Relaxed surfaces of BiMnSiO5 (C2/c)

Miller indices refer to the conventional cell with roughly a = 6.5 Å, b = 9.4 Å, c = 6.9 Å, beta = 113.6°. A slab's termination, or an adsorbate's site, needn't be the most stable one. Unless it was free, the lattice is the bulk crystal's, which may come from another functional.

A (100) slab (8 Bi, 8 Mn, 40 O and 8 Si atoms), relaxed in r2SCAN:
64
Lattice="6.8443 0 0 0 9.3812 0 0 0 25.6564" pbc="T T F"
O 1.312 8.68 7.12
O 3.987 0.967 7.399
O 6.253 2.619 7.708
Bi 1.923 1.214 8.001
O 1.722 4.055 8.006
O 3.01 6.682 8.017
O 5.161 5.28 8.11
Mn 6.814 4.366 8.344
Bi 5.19 7.448 8.337
Si 1.746 7.684 8.321
Si 5.036 1.768 8.375
Mn 3.355 4.725 8.39
O 0.502 6.736 8.829
O 4.013 2.904 9.074
O 5.67 0.651 9.406
O 2.25 8.855 9.427
O 6.63 4.186 10.316
O 3.073 5.172 10.369
O 4.927 7.179 10.467
O 1.625 2.247 10.69
Mn 5.485 0.065 11.249
Mn 2.034 0.094 11.332
O 3.763 0.773 11.282
Bi 3.658 3.015 11.294
Si 3.81 6.27 11.309
O 0.346 8.676 11.278
Si 0.44 3.16 11.384
Bi 0.468 6.448 11.43
O 2.614 7.262 11.836
O 6.115 2.161 11.975
O 4.629 5.501 12.485
O 1.16 4.08 12.55
O 1.757 0.811 13.147
O 5.227 8.77 13.082
O 0.271 6.851 13.657
O 3.772 2.572 13.797
Bi 5.919 1.758 14.203
Si 5.947 7.851 14.249
Si 2.576 1.579 14.324
Mn 4.352 4.785 14.301
Bi 2.728 7.705 14.34
O 6.04 3.985 14.354
Mn 0.901 4.756 14.383
O 2.624 5.463 14.351
O 4.761 6.937 14.942
O 1.459 2.488 15.166
O 3.313 0.482 15.263
O 6.6 8.876 15.316
O 4.137 4.163 16.206
O 0.717 5.34 16.227
O 2.373 7.594 16.559
O 5.884 2.044 16.802
Mn 3.032 0.033 17.242
Bi 1.196 2.756 17.296
Si 4.64 2.992 17.311
Si 1.351 6.457 17.258
Mn 6.416 9.055 17.288
O 1.225 0.589 17.523
O 3.376 1.99 17.616
Bi 4.464 5.903 17.633
O 4.664 8.744 17.627
O 0.134 7.308 17.924
O 2.4 5.656 18.234
O 5.075 3.987 18.513
